Relaxed structures from a DFT study of an interstitial N2 molecule in amorphous In-Ga-Zn oxide (In:Ga:Zn = 2:3:1)

They can include metastable forms and reference structures, such as a clean host or a free molecule. Learned potentials proposed many of the starting structures, and made any amorphous part.

A periodic cell (Ga36In24N2O102Zn12), relaxed in r2SCAN:
176
Lattice="12.983 0 0 0 12.983 0 0 0 12.983" pbc="T T T"
O 10.244 5.622 0.007
O 2.887 11.469 0.041
Ga 8.823 4.409 0.085
O 12.948 4.408 0.071
In 2.02 9.536 0.204
Ga 4.833 11.87 0.226
O 6.621 12.299 0.418
Ga 9.867 8.988 0.557
O 5.344 9.985 0.631
In 7.595 1.071 0.756
Ga 6.124 6.304 0.778
Ga 5.007 3.373 0.886
O 0.264 12.663 0.851
Zn 1.734 3.447 0.973
Ga 11.782 5.435 1.012
Zn 7.254 10.594 1.045
O 12.517 7.149 1.127
O 4.268 0.266 1.405
O 11.682 2.239 1.365
O 8.767 3.061 1.363
In 2.218 12.81 1.548
O 11.164 9.819 1.616
O 5.836 4.81 1.802
O 9.333 0.211 1.935
O 0.672 9.943 1.924
In 2.06 6.801 1.989
O 6.274 7.633 1.98
O 9.156 8.031 1.959
Ga 4.867 8.815 2.036
O 3.043 8.874 1.958
Zn 12.176 11.456 1.98
Ga 10.111 1.911 2.117
O 1.702 1.768 2.189
O 1.523 4.819 2.35
Ga 12.284 8.507 2.4
O 4.289 2.842 2.487
Ga 12.861 1.597 2.59
O 6.816 1.642 2.688
O 11.512 5.121 2.794
Ga 5.076 1.091 2.873
O 7.809 10.64 2.919
O 3.686 6.531 3.248
O 12.237 0.016 3.319
Ga 9.104 11.995 3.313
In 7.78 3.394 3.376
O 0.789 7.762 3.409
Ga 9.393 9.109 3.427
O 2.498 11.723 3.373
Ga 0.138 4.562 3.532
O 8.413 5.366 3.517
Zn 7.207 6.892 3.514
Ga 1.718 9.991 3.457
In 4.616 4.698 3.588
O 9.696 2.43 3.84
O 5.232 9.289 3.789
O 5.398 12.196 3.789
O 11.101 8.165 3.942
O 0.149 2.826 4.005
In 10.206 6.228 4.049
O 10.196 10.688 3.996
Ga 6.353 10.696 4.082
Zn 2.227 2.304 4.151
O 3.994 1.166 4.46
O 8.348 8.086 4.643
Ga 3.741 12.29 4.62
O 0.31 10.682 4.697
O 6.21 3.752 4.807
O 8.495 12.905 4.791
O 5.786 6.347 4.893
In 4.149 7.79 4.908
O 2.474 9.112 4.914
O 3.385 3.768 5.096
O 0.522 5.51 5.091
Ga 1.06 7.371 5.189
Ga 9.692 1.264 5.259
Zn 11.576 9.841 5.252
In 12.969 12.755 5.28
O 1.491 1.156 5.642
O 10.854 5.19 5.72
O 6.932 10.604 5.828
In 5.122 2.256 5.977
O 11.099 0.403 6.058
O 2.588 6.788 6.128
Ga 6.283 5.134 6.305
In 7.113 8.352 6.302
O 0.035 8.482 6.275
O 3.448 11.632 6.302
Ga 7.513 12.285 6.292
O 8.914 2.464 6.416
Ga 2.79 4.969 6.354
In 1.592 10.195 6.529
O 6.462 0.78 6.607
Ga 12.66 4.719 6.556
Ga 10.054 3.861 6.713
O 5.045 8.504 6.714
O 10.648 10.571 6.884
O 11.768 3.187 7.093
Ga 1.78 2.078 7.207
O 1.504 3.956 7.232
O 7.324 6.41 7.18
O 0.441 11.767 7.171
O 4.402 5.399 7.305
O 3.624 1.643 7.415
O 6.253 3.482 7.412
Ga 10.577 12.319 7.523
O 8.732 12.661 7.644
Zn 4.595 10.194 7.745
O 12.813 6.068 7.839
O 10.403 7.832 7.774
Ga 12.22 7.801 7.801
Ga 3.761 12.818 7.782
O 8.028 9.074 8.043
In 7.791 1.659 8.084
Zn 9.054 6.508 8.15
O 2.753 9.336 8.061
Ga 9.819 9.542 8.135
O 9.415 4.665 8.153
In 4.011 7.427 8.295
O 5.284 11.924 8.33
O 0.85 1.432 8.642
Ga 0.659 12.537 8.841
In 11.791 2.083 8.878
O 11.616 12.94 8.904
In 5.101 4.286 8.983
O 2.588 12.205 9.031
O 12.698 9.043 9.064
O 9.589 2.059 9.314
O 5.274 9.124 9.337
In 0.556 5.43 9.643
O 2.28 7.067 9.605
Ga 7.115 9.426 9.561
O 6.638 1.095 9.802
Zn 8.863 4.138 9.843
In 1.634 9.029 9.843
O 9.997 10.292 9.766
O 4.935 6.239 9.892
Ga 6.043 12.342 9.966
O 12.43 3.712 10.054
O 6.883 4.242 10.165
O 9.017 6.286 10.24
O 7.412 11.143 10.159
O 4.28 2.948 10.292
O 0.63 11.675 10.533
O 2.172 4.794 10.698
In 6.923 6.313 10.813
O 12.192 6.503 10.833
In 11.735 9.854 10.833
Zn 2.885 11.463 10.828
Zn 6.159 2.538 10.998
Ga 9.754 1.748 11.142
O 7.109 8.384 11.085
O 3.136 9.437 11.288
O 4.909 11.585 11.275
N 3.004 0.621 11.443
O 11.625 1.61 11.402
Ga 2.841 3.268 11.367
In 3.328 6.356 11.432
Ga 10.419 6.631 11.369
In 9.08 11.486 11.385
O 9.281 3.448 11.598
In 5.19 9.179 11.574
O 0.517 9.176 11.742
N 3.957 1.021 11.818
Ga 12.704 3.131 11.78
In 12.577 12.815 11.936
O 8.779 0.513 11.994
O 10.634 8.346 11.997
O 11.071 11.447 12.014
O 1.401 2.366 12.121
Zn 0.152 7.325 12.278
O 5.004 7.089 12.489
O 7.475 5.621 12.737
O 6.263 2.504 12.883
O 2.055 7.187 12.904
O 8.64 10.154 12.89
O 3.525 4.022 12.958

A periodic cell (Ga36In24N2O102Zn12), relaxed in HSE06:
176
Lattice="12.983 0 0 0 12.983 0 0 0 12.983" pbc="T T T"
O 3.568 4.026 0.005
O 2.894 11.483 0.043
Ga 8.797 4.397 0.072
O 12.932 4.383 0.101
In 2.017 9.561 0.212
Ga 4.831 11.863 0.233
O 6.618 12.289 0.393
Ga 9.87 9.004 0.573
O 5.338 9.978 0.639
In 7.59 1.048 0.731
Ga 6.107 6.297 0.785
O 0.292 12.656 0.815
Ga 5.048 3.361 0.902
Zn 1.774 3.468 0.992
Ga 11.755 5.422 1.004
Zn 7.243 10.581 1.037
O 12.438 7.145 1.129
O 4.276 0.27 1.406
O 11.677 2.212 1.395
O 8.787 3.066 1.361
In 2.229 12.825 1.54
O 11.174 9.825 1.624
O 5.892 4.792 1.813
O 0.677 9.946 1.917
O 9.321 0.201 1.951
In 2.097 6.822 2.006
O 6.315 7.634 1.961
O 9.15 8.05 1.957
Ga 4.866 8.766 2.032
O 3.045 8.919 1.962
Zn 12.211 11.459 1.966
Ga 10.107 1.884 2.132
O 1.715 1.773 2.179
O 1.53 4.854 2.369
Ga 12.272 8.504 2.395
O 4.311 2.854 2.501
O 6.819 1.637 2.635
Ga 12.881 1.597 2.596
O 11.487 5.077 2.779
Ga 5.091 1.087 2.874
O 7.772 10.655 2.915
O 3.8 6.578 3.125
O 12.278 0.007 3.303
In 7.802 3.396 3.309
Ga 9.074 11.973 3.314
O 0.793 7.785 3.38
Ga 9.379 9.083 3.443
Ga 1.74 10.008 3.438
O 2.471 11.768 3.378
Ga 0.125 4.548 3.507
Zn 7.217 6.911 3.512
In 4.647 4.714 3.589
O 8.417 5.373 3.595
O 5.258 9.239 3.785
O 5.373 12.182 3.79
O 9.679 2.41 3.851
O 11.084 8.121 3.945
O 0.187 2.825 3.999
O 10.161 10.664 4
Zn 2.274 2.312 4.138
In 10.242 6.169 4.077
Ga 6.323 10.68 4.076
O 4.044 1.183 4.476
O 8.277 8.146 4.644
Ga 3.724 12.314 4.626
O 6.309 3.705 4.748
O 0.297 10.658 4.682
O 8.478 12.894 4.791
O 5.731 6.274 4.882
In 4.125 7.783 4.896
O 2.527 9.187 4.892
O 3.453 3.801 5.117
O 0.324 5.534 5.061
Ga 0.954 7.319 5.139
Zn 11.564 9.837 5.241
Ga 9.683 1.238 5.261
In 0.009 12.723 5.252
O 1.517 1.111 5.59
O 10.78 5.163 5.788
O 6.877 10.631 5.836
O 2.536 6.725 5.863
O 11.105 0.352 6.01
In 5.148 2.291 5.991
Ga 6.503 5.107 6.142
In 7.088 8.397 6.313
O 0.044 8.46 6.278
O 3.474 11.639 6.306
Ga 7.487 12.299 6.281
Ga 2.759 4.975 6.369
O 8.927 2.381 6.483
In 1.6 10.162 6.501
Ga 12.626 4.692 6.577
O 6.513 0.837 6.673
O 5.026 8.472 6.721
Ga 10.024 3.808 6.763
O 10.672 10.529 6.898
O 7.417 6.428 7.042
Ga 1.782 2.052 7.145
O 11.731 3.173 7.143
O 1.428 3.903 7.088
O 0.473 11.741 7.146
O 6.051 3.712 7.303
O 3.622 1.64 7.383
Ga 10.627 12.283 7.491
O 3.986 5.528 7.616
O 8.764 12.568 7.624
Zn 4.587 10.209 7.705
O 10.419 7.816 7.79
Ga 12.235 7.785 7.807
Ga 3.777 12.83 7.775
O 12.836 6.048 7.864
Zn 9.084 6.477 8.111
O 8.018 9.063 8.056
O 2.727 9.331 8.073
Ga 9.812 9.518 8.141
In 7.926 1.484 8.176
O 9.295 4.615 8.151
O 5.297 11.94 8.33
In 3.987 7.496 8.402
O 0.871 1.412 8.591
Ga 0.694 12.523 8.811
In 11.844 2.063 8.902
O 11.653 12.926 8.867
In 5.047 4.404 8.986
O 2.614 12.21 9.02
O 12.681 9.021 9.084
O 5.264 9.171 9.339
O 9.653 2.01 9.354
Ga 7.104 9.444 9.57
In 0.562 5.467 9.696
O 2.239 7.128 9.703
O 6.672 1.08 9.831
O 9.974 10.258 9.774
Zn 8.828 4.132 9.866
In 1.603 9.082 9.868
O 4.964 6.326 9.993
Ga 6.036 12.334 9.977
O 12.495 3.699 10.063
O 6.854 4.276 10.125
O 9.021 6.283 10.236
O 7.421 11.156 10.163
O 4.287 3.008 10.276
O 0.674 11.682 10.51
O 2.174 4.849 10.765
In 6.95 6.328 10.815
In 11.696 9.805 10.836
Zn 2.901 11.471 10.822
O 12.181 6.498 10.873
Zn 6.147 2.58 10.965
O 7.075 8.396 11.088
Ga 9.81 1.741 11.184
O 3.128 9.446 11.301
O 4.909 11.585 11.279
N 3.036 0.664 11.417
O 11.679 1.599 11.414
Ga 2.882 3.323 11.386
Ga 10.407 6.625 11.384
In 9.083 11.48 11.39
In 3.307 6.424 11.479
O 9.253 3.423 11.596
In 5.174 9.178 11.594
N 3.996 1.036 11.777
Ga 12.762 3.123 11.789
O 0.497 9.21 11.757
In 12.599 12.774 11.913
O 8.828 0.501 12.015
O 10.608 8.337 12.008
O 11.082 11.439 11.964
O 1.46 2.401 12.133
Zn 0.128 7.365 12.311
O 4.935 7.14 12.59
O 7.446 5.609 12.723
O 6.283 2.502 12.862
O 2.021 7.227 12.947
O 8.657 10.175 12.901
O 10.22 5.597 12.978
